Relaxed structures: CoLu on amorphous Al2O3

The learned potential PET-MAD made the oxide and the electrode by melting and quenching. DFT then relaxed the atoms toward forces of 0.1 eV/Å.

A periodic stack of oxide and electrode (Al58Co30Lu29O87), relaxed in r2SCAN:
204
Lattice="10.5 0 0 0 10.5 0 0 0 27.7389" pbc="T T T"
Al 2.462 6.419 0.078
Al 1.407 3.255 0.238
O 6.348 6.784 0.331
Al 8.438 10.333 0.306
Al 4.589 1.437 0.42
O 3.158 2.515 0.411
O 8.733 2.573 0.377
O 8.739 8.589 0.501
O 0.842 6.918 0.552
O 8.995 6.121 0.798
O 0.833 1.48 1.102
O 0.151 4.177 1.163
Al 5.123 5.727 1.152
Al 7.579 7.525 1.339
O 2.629 9.466 1.323
O 3.535 6.436 1.59
O 8.249 0.543 1.927
O 5.525 1.422 1.936
Al 10.494 5.792 1.912
Al 8.793 2.244 2.122
O 6.674 8.918 2.132
O 5.394 4.538 2.433
O 7.662 3.481 2.689
Al 6.554 0.098 2.752
Al 0.807 1.119 2.811
O 7.16 6.672 2.852
Al 2.257 9.556 2.946
Al 6.037 2.723 3.1
O 1.135 6.402 3.143
O 0.426 9.863 3.213
Al 2.889 6.562 3.268
O 10.082 2.243 3.405
Al 7.764 5.118 3.415
O 9.458 5.483 3.478
O 2.405 0.758 3.586
Al 6.18 8.032 3.647
O 2.827 8.238 3.916
O 6.993 1.344 4.005
O 5.473 9.726 4.054
Al 4.974 4.897 4.157
O 3.175 5.054 4.195
O 4.952 6.763 4.316
O 4.933 3.1 4.454
Al 0.164 6.185 4.668
O 6.796 4.829 4.887
Al 10.464 9.423 4.864
Al 10.267 2.912 5.123
O 9.871 7.748 5.188
O 6.898 7.968 5.332
Al 2.23 0.794 5.395
O 0.538 4.519 5.372
Al 7.809 0.992 5.527
O 8.935 10.063 5.535
O 0.952 1.839 5.711
Al 2.277 4.894 5.742
Al 2.618 8.206 5.718
Al 5.125 10.178 5.736
O 8.593 2.63 5.812
O 1.543 9.636 5.752
O 1.832 6.639 5.861
O 3.894 1.004 5.989
Al 5.427 7.241 6.046
Al 4.516 2.709 6.115
Al 8.409 8.359 6.097
Al 7.381 3.931 6.34
O 4.282 8.626 6.284
O 6.532 0.342 6.59
O 3.416 3.976 6.714
O 6.002 3.026 7.029
O 8.235 4.979 7.43
O 5.666 6.174 7.37
O 8.149 7.83 7.71
Al 7.251 6.286 8.319
Lu 6.362 1.396 8.713
Lu 4.515 4.706 8.71
Lu 9.193 4.338 9.33
Lu 8.493 8.566 9.764
Co 6.646 4.245 10.377
Co 7.668 2.27 10.749
Co 7.549 6.271 10.684
Lu 1.703 0.092 10.767
Co 9.978 2.036 10.82
Lu 1.536 6.903 10.918
Lu 5.109 7.925 10.864
Co 6.599 0.032 11.117
Co 3.774 5.35 11.339
Co 8.906 0.11 11.387
Lu 1.714 3.407 11.444
Lu 4.768 2.403 11.534
Co 9.356 6.716 12.024
Co 10.28 8.817 12.034
Lu 9.066 3.978 12.487
Lu 6.091 5.411 12.916
Lu 7.533 8.567 12.94
Co 2.596 1.291 12.965
Co 3.504 6.948 12.992
Co 1.836 9.034 12.998
Co 3.6 4.18 13.346
Lu 0.019 0.91 13.436
Lu 7.216 1.455 13.403
Lu 4.422 10.226 13.73
Lu 1.191 5.63 14.065
Co 9.035 5.964 14.243
Co 5.13 7.771 14.402
Co 4.909 2.736 14.669
Co 2.551 7.959 14.871
Lu 10.258 8.375 14.992
Co 9.991 3.379 15.065
Co 8.013 9.944 15.196
Lu 2.187 2.681 15.263
Co 2.017 10.271 15.278
Co 8.7 1.574 15.695
Lu 4.241 5.709 15.745
Lu 7.334 3.969 15.756
Lu 7.299 7.223 15.906
Co 5.898 9.555 16.047
Co 6.343 1.362 16.057
Co 0.084 0.347 16.274
Co 9.776 5.269 16.368
Co 3.825 8.759 16.418
Co 4.512 3.347 16.862
Lu 3.901 0.764 17.212
Lu 10.182 2.611 17.701
Lu 8.05 10.236 17.708
Lu 1.487 8.956 17.823
Co 6.442 5.396 17.93
Lu 1.69 5.624 17.912
Co 8.505 4.675 18.215
Co 4.315 5.043 18.533
Lu 5.195 7.724 18.467
Lu 9.165 7.114 18.555
Lu 6.394 2.724 18.689
O 0.872 7.196 19.286
Al 6.484 5.666 20.286
O 6.255 7.573 20.433
O 5.743 2.216 20.647
O 9.192 7.776 20.611
Al 3.727 5.889 20.787
Al 0.318 7.229 21.016
Al 6.501 0.695 21.419
O 3.882 7.635 21.594
Al 7.769 7.825 21.647
O 7.191 9.568 21.619
O 5.22 5.061 21.671
O 7.59 5.836 21.713
Al 5.386 8.596 21.72
O 10.422 5.633 21.91
O 4.881 10.31 22
Al 5.513 3.232 22.132
O 2.553 5.589 22.092
O 1.127 8.075 22.287
O 7.014 1.923 22.657
O 4.031 2.41 22.789
Al 8.892 5.527 22.765
Al 2.667 7.321 22.955
O 6.268 7.641 23.007
Al 1.194 5.172 23.053
Al 4.156 0.67 23.292
O 8.796 7.346 23.383
Al 5.648 5.805 23.473
O 9.043 4.043 23.664
Al 8.117 2.563 23.84
O 5.843 4.005 23.797
O 2.479 0.905 23.932
O 1.245 3.596 23.862
Al 2.72 2.683 23.986
O 4.103 6.447 24.125
O 1.254 6.517 24.201
Al 10.428 7.732 24.182
O 3.037 8.778 24.205
O 0.164 9.555 24.369
O 9.54 1.658 24.514
Al 7.216 7.97 24.537
O 5.204 0.857 24.724
Al 1.833 9.968 24.67
O 7.738 9.679 24.937
Al 5.465 2.661 25.014
O 6.755 6.258 25.039
Al 10.42 3.224 25.093
Al 9.309 10.469 25.093
Al 4.104 7.769 25.238
O 7.22 2.486 25.333
O 3.739 3.217 25.293
O 5.636 8.574 25.518
O 9.68 7.591 25.794
Al 6.048 10.264 25.913
O 9.953 4.442 26.206
O 0.982 2.37 26.405
O 1.921 10.176 26.454
Al 6.473 5.676 26.652
O 9.733 0.113 26.85
O 3.251 7.707 26.823
O 5.407 2.587 27.042
Al 3.805 3.745 26.968
Al 7.244 2.506 27.085
O 7.09 0.569 27.171
Al 0.788 0.817 27.203
O 7.398 4.356 27.25
O 4.831 5.157 27.205
O 4.581 10.402 27.267
O 2.328 4.72 27.365
Al 9.847 7.385 27.45
Al 3.166 9.389 27.471
Al 9.143 4.358 27.702

A periodic stack of oxide and electrode (Al58Co30Lu29O87), relaxed in r2SCAN:
204
Lattice="10.5 0 0 0 10.5 0 0 0 26.4194" pbc="T T T"
O 7.15 7.63 0.147
O 8.003 10.188 0.076
O 2.515 9.73 0.36
Al 8.658 1.262 0.502
Al 2.416 7.701 0.562
O 4.258 7.802 0.73
Al 0.667 9.779 0.671
O 3.208 1.581 0.943
O 5.414 3.413 1.05
O 0.455 2.912 1.133
Al 1.509 4.397 1.192
Al 6.66 4.717 1.225
O 2.444 6.043 1.319
O 0.872 8.117 1.5
O 10.384 5.156 1.663
Al 7.343 7.489 1.926
O 6.163 6.187 1.96
O 8.909 1.71 2.122
Al 4.026 2.74 2.13
Al 2.821 0.209 2.194
O 1.002 0.285 2.239
Al 9.6 3.538 2.193
O 7.883 4.186 2.429
Al 0.079 6.774 2.358
Al 4.661 7.938 2.447
O 2.775 3.951 2.509
O 8.866 7.212 2.831
O 6.282 8.66 2.809
Al 2.797 5.659 2.992
O 3.421 9.144 3.121
Al 10.233 1.161 3.209
O 3.828 1.333 3.269
O 4.173 6.572 3.529
O 1.256 6.245 3.62
O 10.316 2.937 3.735
O 5.331 3.784 3.888
Al 7.016 4.321 3.985
O 9.708 0.124 4.428
Al 6.411 9.309 4.531
O 6.964 6.012 4.671
Al 8.617 6.913 4.708
O 5.982 0.503 4.811
Al 4.16 1.248 5.03
O 9.562 5.351 5.044
Al 5.274 6.54 4.95
Al 3.315 8.762 4.994
O 7.817 3.154 5.077
Al 9.596 3.589 5.217
O 5.081 8.29 5.187
O 7.885 8.608 5.161
O 3.019 2.808 5.347
Al 0.837 6.373 5.342
O 10.146 7.72 5.344
Al 4.472 3.798 5.439
Al 9.52 9.376 5.573
O 2.368 7.459 5.69
Al 6.878 1.766 5.751
O 3.269 10.386 5.769
O 4.551 5.418 6.074
O 5.271 2.407 6.278
O 1.496 4.95 6.293
O 10.469 2.605 6.418
Al 1.719 3.136 6.571
O 7.89 1.034 6.917
O 10.072 10.046 7.112
Al 9.614 1.289 7.47
Lu 2.918 6.205 7.497
Al 2.936 10.481 7.638
O 2.351 1.803 7.704
Lu 4.448 2.743 8.62
Lu 6.731 6.272 8.668
Lu 7.175 0.266 8.905
Co 2.972 8.537 8.996
Lu 0.108 9.077 9.016
Co 5.415 8.576 9.17
Lu 1.285 1.992 9.724
Co 9.103 2.083 9.717
Co 7.63 3.828 9.845
Co 4.247 6.632 9.769
Lu 10.144 5.394 9.896
Co 2.951 4.691 10.06
Co 5.398 4.543 10.233
Co 7.761 8.267 10.3
Lu 3.896 10.33 10.672
Co 3.355 2.759 11.246
Lu 2.136 7.318 11.317
Co 5.491 7.65 11.381
Co 9.653 7.77 11.405
Co 6.525 9.731 11.436
Lu 6.266 2.233 11.502
Co 1.151 10.027 11.463
Co 9.611 3.344 11.565
Co 1.324 4.12 11.615
Lu 9.08 0.203 11.679
Lu 7.434 5.633 11.857
Co 0.664 1.741 12.36
Lu 4.236 4.85 12.742
Co 4.076 1.377 12.874
Co 0.335 8.578 13.151
Co 5.01 9.74 13.153
Lu 10.415 5.755 13.446
Co 6.924 0.486 13.538
Co 5.158 7.485 13.569
Lu 7.813 8.387 13.708
Lu 2.422 10.172 13.888
Lu 8.615 2.855 14.01
Lu 1.855 3.015 14.386
Lu 2.843 7.039 14.691
Lu 5.303 2.287 14.954
Lu 10.062 0.161 15.124
Co 0.301 7.801 15.302
Lu 6.139 6.028 15.534
Co 7.56 0.45 15.655
Co 3.822 4.588 15.7
Co 8.969 5.521 15.8
Lu 5.269 9.508 15.821
Co 10.047 3.506 16.197
Co 7.333 3.885 16.216
Co 3.167 0.817 16.326
Co 2.864 2.967 16.821
Lu 1.257 5.398 16.844
Co 8.362 2.087 17.025
Lu 8.67 8.073 17.088
Lu 1.719 9.064 17.16
Lu 5.314 3.15 18.01
Lu 0.679 1.849 18.057
Lu 8.716 4.499 18.404
Al 3.696 0.112 18.594
O 2.056 9.974 19.102
O 8.189 8.405 19.191
O 4.468 1.538 19.563
O 9.918 0.666 19.713
Al 8.568 1.934 19.683
O 9.948 3.293 19.738
O 4.812 9.612 19.831
O 7.39 0.526 19.855
O 4.71 4.088 19.866
Al 7.787 6.912 20.121
Al 8.768 9.781 20.121
O 1.688 1.857 20.162
Al 3.293 2.829 20.218
Al 5.729 0.537 20.359
O 5.903 6.889 20.351
Al 1.026 10.492 20.441
O 2.196 4.253 20.83
O 7.465 4.869 20.77
Al 5.713 5.168 20.772
Al 4.701 8.139 20.808
O 10.367 9.101 20.841
Al 0.705 3.239 20.98
O 3.107 7.664 21.24
O 8.369 2.253 21.648
O 8.334 7.313 21.79
O 8.117 9.739 21.9
Al 8.429 4.014 21.991
O 1.879 10.24 22.046
O 5.918 1.101 22.058
O 3.741 2.753 22.076
O 10.139 4.432 22.139
Al 3.274 4.481 22.202
O 4.954 5.121 22.422
Al 2.077 8.421 22.42
O 5.536 8.714 22.357
Al 9.635 8.709 22.412
Al 7.663 0.852 22.487
O 0.936 2.386 22.632
Al 7.139 8.066 22.856
O 0.52 7.764 23.094
Al 4.799 1.935 23.161
Al 1.17 0.775 23.317
Al 0.63 3.915 23.477
O 10.142 10.379 23.48
O 7.649 4.264 23.585
O 2.207 4.826 23.573
Al 4.484 9.331 23.658
O 3.011 8.564 23.871
Al 5.898 4.987 24
O 4.175 0.543 24.063
O 6.606 6.714 24.078
O 7.553 0.497 24.212
O 8.42 8.437 24.151
O 5.378 3.148 24.419
Al 0.322 7.341 24.803
O 1.898 1.304 24.918
O 10.201 3.377 24.889
O 9.552 6.067 25.042
O 5.533 8.943 25.033
Al 9.207 9.982 24.951
Al 8.573 4.114 25.131
Al 2.817 5.356 25.192
O 4.578 5.77 25.209
Al 8.016 6.892 25.198
O 1.863 6.834 25.49
Al 6.553 10.288 25.513
O 10.409 8.83 25.715
Al 3.398 0.67 25.807
Al 5.412 7.323 25.826
Al 0.859 2.371 25.941
Al 5.977 2.551 26.001
O 2.114 3.949 26.005
O 7.324 5.076 26.021
O 7.803 2.607 26.094
O 10.227 0.787 26.2
O 5.397 0.911 26.206

A periodic stack of oxide and electrode (Al58Co30Lu29O87), relaxed in r2SCAN:
204
Lattice="10.5 0 0 0 10.5 0 0 0 27.0731" pbc="T T T"
O 8.372 8.269 0.179
O 6.285 10.491 0.381
O 0.775 0.959 0.545
O 5.763 7.366 0.627
O 8.396 2.025 0.731
Al 6.534 5.819 0.835
Al 6.735 8.802 0.823
Al 9.48 7.101 0.937
Al 2.436 1.158 1.27
Al 3.528 6.029 1.325
Al 9.965 1.727 1.517
O 5.02 4.918 1.451
Al 1.983 8.656 1.583
Al 7.233 0.891 1.778
O 8.053 6.277 1.826
O 0.503 7.625 1.824
O 3.116 2.574 2.049
O 6.052 2.102 2.272
O 2.267 5.168 2.342
O 3.298 7.622 2.306
Al 4.799 3.274 2.372
O 2.199 10.25 2.42
O 7.031 9.503 2.457
O 9.012 0.699 2.63
O 0.344 2.859 2.587
Al 1.107 6.325 2.994
O 10.128 5.494 3.322
Al 2.243 3.445 3.359
Al 8.437 5.899 3.474
O 4.067 3.923 3.894
Al 10.056 3.7 3.993
Al 3.616 7.806 4.13
Al 7.02 8.907 4.09
Al 2.029 0.07 4.184
Al 9.337 0.57 4.322
O 8.249 4.337 4.328
O 1.701 7.298 4.337
O 8.112 7.4 4.38
O 2.544 1.702 4.534
O 5.471 8.128 4.49
O 1.191 4.065 4.745
O 3.208 9.425 4.883
O 0.366 10.221 4.86
O 9.748 2.16 4.981
O 7.74 10.438 4.981
Al 4.331 4.758 5.404
O 3.869 6.495 5.407
O 5.439 1.96 5.635
Al 3.724 1.973 5.843
O 5.965 5.239 5.922
Al 7.512 4.298 5.969
Al 1.214 7.285 6.01
Al 6.873 1.161 6.137
Al 5.447 7.182 6.077
Al 8.509 7.173 6.119
O 10.041 7.969 6.296
O 3.302 3.679 6.439
Al 1.547 4.139 6.49
O 7.882 2.641 6.639
Al 0.144 9.642 6.609
O 7.021 7.856 6.73
Al 3.365 9.496 6.691
Al 9.645 2.147 6.774
O 8.481 5.551 6.796
O 1.335 5.833 6.944
O 1.735 8.792 6.938
O 3.476 0.696 7.084
O 9.715 0.445 7.334
O 4.68 8.448 7.304
O 0.506 3.049 7.418
O 6.622 0.205 7.597
Al 6.476 8.965 8.09
Lu 4.865 1.065 8.853
Lu 7.766 5.997 8.938
Lu 0.899 6.548 9.02
Lu 8.541 0.104 9.516
Lu 0.7 2.67 9.748
Lu 4.422 7.963 9.844
Lu 4.13 4.646 9.988
Co 7.289 8.337 10.251
Co 9.407 7.701 10.579
Lu 1.332 9.464 10.744
Co 9.646 5.455 10.765
Co 1.249 4.859 10.922
Co 5.756 9.915 10.865
Co 5.143 2.379 11.07
Lu 7.906 3.299 11.061
Co 6.205 6.022 11.083
Co 2.579 6.812 11.083
Co 3.725 0.526 11.271
Co 2.877 2.734 11.58
Co 9.729 1.281 11.668
Co 1.459 1.069 12.27
Co 4.4 6.529 12.417
Co 2.867 4.763 12.456
Co 6.198 8.146 12.481
Lu 8.9 9.408 12.648
Lu 6.472 0.988 12.918
Lu 0.757 6.983 12.884
Lu 8.159 6.238 12.993
Lu 5.436 4.119 13.113
Lu 0.287 3.625 13.156
Lu 3.743 9.048 13.153
Co 9.16 1.339 13.893
Lu 3.224 2.12 14.3
Co 5.846 6.543 14.27
Lu 1.056 9.991 14.692
Lu 3.015 5.676 14.87
Lu 8.045 3.591 15.168
Co 9.882 5.97 15.187
Lu 6.45 9.068 15.213
Co 0.392 1.89 15.295
Co 5.863 1.76 15.426
Co 9.374 8.277 15.408
Co 5.372 4.146 15.914
Co 1.096 7.469 15.893
Co 7.66 6.404 15.957
Co 3.35 8.289 15.957
Co 3.937 10.466 16.013
Co 5.261 6.513 16.489
Lu 8.855 0.502 16.56
Co 2.252 1.519 16.662
Co 3.32 3.591 16.712
Lu 0.537 4.014 16.74
Co 7.579 8.231 17.459
Lu 4.937 1.79 17.829
Lu 1.905 9.465 17.907
Lu 2.951 6.066 18.036
Lu 9.718 6.95 17.957
Lu 5.133 8.677 18.11
Lu 6.532 5.039 18.215
O 8.769 1.04 18.686
Al 8.191 9.843 19.212
O 6.314 2.925 19.58
Al 7.876 2.019 19.838
O 2.121 10.317 19.983
O 9.54 6.392 20.109
O 9.779 9.374 20.163
O 4.533 1.028 20.331
O 6.78 5.697 20.332
O 3.128 5.994 20.298
Al 3.095 7.819 20.391
O 5.187 8.569 20.433
O 7.22 0.412 20.501
Al 2.712 1.381 20.741
Al 8.434 5.1 20.67
Al 0.54 10.443 20.739
O 0.835 1.723 20.75
Al 5.047 2.698 20.804
O 3.313 3.194 20.796
O 8.9 3.271 20.767
Al 6.436 7.349 20.959
Al 5.657 10.241 20.999
Al 9.457 7.875 21.109
Al 2.697 4.745 21.431
Al 0.001 2.986 21.597
O 7.84 8.109 21.605
O 0.892 4.58 21.804
O 2.892 7.891 22.227
O 8.601 5.436 22.445
O 0.097 7.414 22.439
O 0.673 9.976 22.432
O 5.381 2.618 22.521
O 2.868 1.127 22.577
O 5.803 7.009 22.633
O 5.31 10.247 22.695
Al 10.343 5.714 22.813
O 3.7 5.158 22.926
O 0.193 2.332 23.231
Al 4.101 6.925 23.173
Al 1.392 8.418 23.234
Al 4.461 1.251 23.44
Al 1.377 0.742 23.476
Al 7.223 6.167 23.484
Al 4.926 3.959 23.667
O 6.271 4.885 24.141
Al 5.503 9.337 24.244
O 0.026 5.059 24.431
O 3.894 2.764 24.493
O 1.956 9.624 24.516
O 1.707 7.085 24.609
O 4.289 7.997 24.628
Al 0.218 3.184 24.811
O 8.361 6.741 24.784
O 7.042 9.075 24.869
O 4.775 0.292 24.959
O 1.311 1.462 25.173
Al 8.537 8.513 25.45
O 9.982 9.482 25.495
O 9.139 3.42 25.574
Al 2.786 8.082 25.643
Al 2.722 2.496 25.738
Al 8.978 5.279 25.68
O 1.645 3.902 25.84
Al 1.31 5.737 25.806
Al 0.931 10.269 26.033
O 6.173 2.461 26.126
Al 5.277 1.055 26.456
Al 7.688 3.073 26.565
O 7.544 4.869 26.798
O 10.223 6.049 26.766
O 2.734 6.479 26.823
O 3.506 1.415 26.93
O 2.119 9.146 26.971

A periodic stack of oxide and electrode (Al58Co30Lu29O87), relaxed in r2SCAN:
204
Lattice="10.5 0 0 0 10.5 0 0 0 27.0578" pbc="T T T"
O 7.634 3.137 0.147
O 8.536 5.722 0.079
O 7.916 0.392 0.297
Al 4.489 5.16 0.399
Al 7.305 6.968 0.586
O 5.008 3.432 0.731
O 5.577 6.45 0.693
O 2.774 5.248 0.848
O 4.157 0.721 1.023
O 3.4 8.514 1.037
Al 1.739 7.499 1.149
O 0.228 6.3 1.27
Al 2.464 10.117 1.274
Al 0.371 2.057 1.376
O 6.752 8.52 1.458
Al 6.601 3.224 1.643
Al 5 8.112 1.792
O 1.04 9.044 1.789
O 1.196 3.462 1.872
Al 8.151 0.672 2.005
O 1.702 1.054 2.023
O 6.592 1.539 2.311
O 9.469 1.825 2.42
O 7.911 6.587 2.351
Al 1.786 5.036 2.471
Al 5.009 0.76 2.554
O 8.873 9.74 2.609
Al 9.674 6.171 2.717
O 2.268 6.741 2.708
Al 7.886 8.367 2.886
O 5.057 9.591 3.037
Al 2.329 2.426 3.132
O 6.705 4.279 3.055
O 4.872 7.014 3.236
O 3.028 4.084 3.406
Al 0.297 9.058 3.443
O 3.885 1.572 3.605
O 0.273 5.204 3.695
Al 6.318 6.031 3.719
O 9.6 7.67 3.726
Al 10.038 1.461 4.086
Al 3.076 7.307 4.19
O 1.095 2.211 4.405
O 1.791 8.603 4.363
O 7.036 8.22 4.464
O 10.464 10.335 4.597
Al 5.47 9.11 4.726
O 8.386 1.15 4.766
O 7.751 5.769 4.897
Al 3.688 4.528 4.997
Al 6.836 4.086 5.071
O 5.336 5.141 5.053
O 5.869 2.578 5.255
O 2.536 5.888 5.28
Al 8.689 7.258 5.324
Al 4.306 1.543 5.38
Al 0.773 5.404 5.419
O 3.993 8.419 5.395
O 5.623 0.184 5.565
Al 2.463 9.371 5.82
O 2.788 0.6 5.947
Al 7.024 1.419 5.865
O 3.337 3.03 5.878
Al 9.227 0.009 5.971
Al 1.639 2.142 6.207
O 10.176 6.562 6.198
O 9.079 8.769 6.248
O 0.583 3.862 6.268
O 7.969 3.369 6.367
O 10.27 1.385 6.69
Al 9.676 3.16 7.135
O 7.798 0.5 7.199
O 1.512 8.743 7.163
Al 10.33 8.04 7.356
Co 3.582 2.91 7.994
Co 1.373 3.452 8.5
Lu 7.191 3.876 8.494
Lu 6.106 0.123 8.729
Lu 9.361 0.78 8.914
Lu 3.479 5.185 9.238
Lu 2.018 8.449 9.295
Lu 10.199 5.897 9.493
Co 5.204 2.494 9.632
Co 9.688 3.364 9.578
Co 9.617 8.532 9.731
Lu 2.408 1.237 9.778
Lu 6.785 7.362 9.845
Co 7.307 2.074 10.489
Co 4.493 8.95 10.54
Co 1.293 3.723 10.734
Co 3.613 3.11 11.12
Co 8.346 4.704 11.064
Co 1.85 6.355 11.112
Co 0.466 10.141 11.076
Co 10.298 1.791 11.22
Co 4.04 6.845 11.32
Lu 5.827 4.58 11.453
Co 8.584 6.902 11.732
Co 0.25 7.916 11.691
Lu 8.098 9.915 11.661
Lu 5.02 0.805 11.927
Co 2.606 9.538 11.901
Co 3.045 4.851 12.424
Lu 0.056 5.036 12.727
Lu 1.858 2.045 12.96
Lu 5.521 8.305 12.966
Lu 8.499 2.464 13.176
Lu 2.241 7.461 13.718
Co 9.518 7.454 13.736
Co 4.608 5.786 13.855
Lu 0.013 9.954 13.879
Lu 7.462 5.599 14.023
Co 6.984 0.556 14.123
Co 2.842 10.242 14.122
Lu 4.964 3.051 14.17
Co 9.357 4.236 15.205
Co 0.186 6.125 15.214
Co 4.673 7.469 15.337
Co 2.892 1.7 15.436
Lu 2.485 4.655 15.467
Lu 7.731 8.603 15.453
Co 8.742 0.537 15.577
Lu 4.976 10.382 15.685
Lu 0.255 2.236 16.057
Co 10.344 8.167 16.116
Co 1.398 10.273 16.133
Lu 7.332 2.528 16.439
Co 4.349 2.901 16.66
Lu 5.437 5.48 16.706
Lu 2.374 7.96 16.954
Lu 9.151 5.955 17.267
Lu 9.767 10.092 17.905
Lu 2.79 0.962 17.961
O 9.374 5.75 19.352
O 10.306 0.369 19.969
O 2.655 0.608 20.122
Al 10.235 7.196 20.09
O 7.706 1.716 20.462
Al 8.906 4.553 20.515
O 1.235 8.282 20.479
Al 1.244 10.051 20.547
Al 9.361 1.563 20.834
O 10.098 3.245 20.81
O 7.18 4.337 20.762
O 8.997 8.096 20.931
O 4.792 2.879 20.98
O 0.809 5.929 21.1
Al 3.365 1.817 21.155
Al 6.541 2.729 21.202
O 6.194 7.238 21.303
O 2.445 3.31 21.482
Al 0.945 4.193 21.564
Al 1.985 7.173 21.772
O 3.345 5.914 21.916
Al 7.561 8.332 21.86
Al 4.015 4.245 21.98
Al 7.113 5.768 21.989
O 3.463 8.347 22.005
O 8.896 5.428 22.077
Al 4.718 7.062 22.323
O 1.422 10.348 22.323
O 7.014 9.796 22.524
O 3.876 0.894 22.642
O 9.317 1.041 22.587
O 5.587 5.088 22.597
Al 3.081 9.824 22.829
O 6.465 2.055 22.964
Al 7.637 0.705 23.231
O 0.542 4.5 23.247
Al 10.075 6.082 23.273
O 7.679 7.158 23.259
Al 0.259 0.558 23.45
O 0.934 7.396 23.371
Al 4.836 1.944 23.742
O 4.145 3.551 23.673
O 5.055 6.957 24.115
O 0.841 1.992 24.358
Al 4.988 5.08 24.379
O 2.966 9.235 24.477
Al 0.049 3.605 24.654
Al 6.766 7.065 24.729
Al 1.307 8.461 24.849
O 9.462 5.835 24.899
O 0.408 10.029 24.858
O 7.819 0.533 24.991
O 8.895 3.154 25.089
O 6.617 5.249 25.189
O 4.528 1.294 25.367
O 3.891 4.914 25.788
Al 3.925 10.032 25.78
Al 1.204 1.08 25.874
Al 8.057 4.514 25.929
O 5.468 9.423 26.047
O 0.696 4.526 26.061
O 7.551 7.96 26.06
Al 7.143 9.747 26.213
Al 8.493 1.74 26.254
O 1.101 7.453 26.313
O 2.459 2.527 26.529
Al 2.333 4.28 26.489
Al 10.286 6.101 26.517
O 2.332 10.416 26.572
O 10.294 1.599 26.841
Al 4.114 2.067 26.947
